Relaxed structures: F-43m InSb(110) on C2/c SrAl4O7(001)

2 cells of InSb(110) on 1 of SrAl4O7(001), with [1-1-2] along [1-10]; the film is strained by −0.4% and −2.4% in the plane and +0.9% along its normal. The learned potential PET-MAD placed the film on the substrate, for up to three pairs of terminations. DFT then relaxed up to 6 Å on each side of the interface, with the rest of the substrate held and the rest of the film rigid, and the same atoms of each slab alone.

The interface (28 Al, 20 In, 49 O, 20 Sb and 7 Sr atoms), relaxed in r2SCAN+rVV10:
124
Lattice="7.9122 0 0 2.7804 7.4076 0 0 0 53.76" pbc="T T F"
O 5.513 3.321 6.558
O 0.532 1.314 6.716
O 4.461 6.036 7.073
O 9.415 6.733 7.151
Sr 5.153 1.319 7.327
Al 3.204 7.108 7.359
Al 1.596 2.304 7.513
Al 5.341 4.657 7.574
O 1.522 3.929 7.922
Al 8.683 5.45 7.974
O 6.952 5.383 8.207
O 2.767 1.572 8.559
O 4.817 4.062 9.212
O 3.344 7.302 9.254
O 6.145 1.507 9.659
Al 2.119 0.539 9.845
O 8.833 5.983 9.81
Al 7.032 5.622 9.974
Al 6.975 0.094 10.158
Sr 2.61 3.799 10.164
Al 5.638 3.017 10.326
O 6.074 6.898 10.564
O 6.924 4.131 10.932
O 1.726 1.633 11.179
O 4.561 2.734 11.683
O 7.341 0.217 11.946
O 2.946 4.882 12.331
Al 0.644 1.4 12.524
Al 7.205 4.337 12.685
Sr 3.811 0.555 12.763
O 8.051 5.855 12.763
Al 9.769 6.114 12.84
Al 4.132 3.816 13.001
O 7.976 2.885 13.194
O 5.666 4.538 13.579
O 1.507 0.618 13.842
O 3.533 2.873 14.342
O 10.066 6.361 14.605
O 4.976 0.606 14.99
Al 3.688 7.082 15.183
Al 5.962 4.785 15.344
Sr 1.229 2.936 15.421
O 7.681 5.043 15.421
Al 8.527 6.562 15.499
Al 4.395 2.091 15.659
O 4.874 6.017 15.853
O 5.61 3.274 16.238
O 0.478 0.757 16.501
O 3.302 1.861 17.001
O 8.862 6.752 17.264
O 1.686 4.009 17.649
Al 7.297 0.527 17.842
Al 5.945 3.464 18.003
O 6.791 4.983 18.08
Sr 5.331 7.09 18.08
Al 8.51 5.241 18.158
Al 2.872 2.943 18.318
O 6.716 2.012 18.512
O 4.406 3.665 18.897
O 3.018 7.179 19.186
O 2.268 2.004 19.665
O 8.816 5.505 19.925
O 6.456 7.106 20.305
Al 2.427 6.229 20.532
Sr 7.84 2.05 20.733
Al 4.727 3.896 20.655
O 6.443 4.177 20.719
Al 7.284 5.693 20.826
Al 3.143 1.201 20.96
O 3.634 5.144 21.15
O 4.461 2.307 21.467
O 9.897 7.306 21.872
O 2.046 0.996 22.327
O 7.633 5.885 22.596
O 8.216 3.098 23.006
Al 4.642 2.574 23.25
O 5.546 4.036 23.314
Al 8.883 7.011 23.287
Sr 4.125 6.078 23.36
Al 1.719 2.263 23.497
Al 7.202 4.395 23.478
O 3.126 3.203 23.796
O 5.248 1.052 23.961
O 9.888 6.129 24.422
In 4.39 0.724 26.019
In 1.798 4.707 26.001
Sb 6.997 5.349 26.023
Sb 1.797 1.796 26.096
In 0.503 0.81 28.344
Sb 5.774 1.679 28.285
Sb 3.203 5.445 28.322
In 5.803 4.457 28.371
In 4.449 0.82 30.63
Sb 1.798 1.726 30.63
In 1.883 4.524 30.63
Sb 7.145 5.43 30.63
In 0.493 0.82 32.96
Sb 5.754 1.726 32.96
In 5.839 4.524 32.96
Sb 3.188 5.43 32.96
In 4.449 0.82 35.289
Sb 1.798 1.726 35.29
In 1.883 4.524 35.289
Sb 7.145 5.43 35.29
In 0.493 0.82 37.619
Sb 5.754 1.726 37.62
In 5.839 4.524 37.619
Sb 3.188 5.43 37.62
In 4.449 0.82 39.949
Sb 1.798 1.726 39.949
In 1.883 4.524 39.949
Sb 7.145 5.43 39.949
In 0.493 0.82 42.279
Sb 5.754 1.726 42.279
In 5.839 4.524 42.279
Sb 3.188 5.43 42.279
Sb 1.845 1.738 44.57
Sb 7.191 5.441 44.57
In 4.506 0.841 44.673
In 1.941 4.545 44.673
In 8.022 0.531 46.376
In 5.456 4.235 46.376
Sb 5.586 1.583 47.206
Sb 3.02 5.287 47.206

The strained slab of F-43m InSb(110) alone (20 In and 20 Sb atoms), relaxed in r2SCAN+rVV10:
40
Lattice="7.9122 0 0 2.7804 7.4076 0 0 0 34.56" pbc="T T F"
Sb 1.606 1.599 6.522
Sb 6.952 5.302 6.522
In 4.051 0.552 7.36
In 9.397 4.255 7.36
In 0.544 0.864 9.05
In 5.89 4.568 9.05
Sb 5.791 1.758 9.177
Sb 3.225 5.462 9.177
In 4.429 0.826 11.455
Sb 1.778 1.732 11.456
In 1.863 4.53 11.455
Sb 7.124 5.436 11.456
In 0.473 0.826 13.785
Sb 5.734 1.732 13.786
In 5.819 4.53 13.785
Sb 3.168 5.436 13.786
In 4.429 0.826 16.115
Sb 1.778 1.732 16.115
In 1.863 4.53 16.115
Sb 7.124 5.436 16.115
In 0.473 0.826 18.444
Sb 5.734 1.732 18.445
In 5.819 4.53 18.444
Sb 3.168 5.436 18.445
In 4.429 0.826 20.774
Sb 1.778 1.732 20.775
In 1.863 4.53 20.774
Sb 7.124 5.436 20.775
In 0.473 0.826 23.104
Sb 5.734 1.732 23.104
In 5.819 4.53 23.104
Sb 3.168 5.436 23.104
Sb 1.825 1.743 25.396
Sb 7.171 5.447 25.396
In 4.486 0.847 25.498
In 1.92 4.551 25.498
In 8.001 0.537 27.202
In 5.436 4.241 27.202
Sb 5.566 1.589 28.032
Sb 3 5.293 28.032
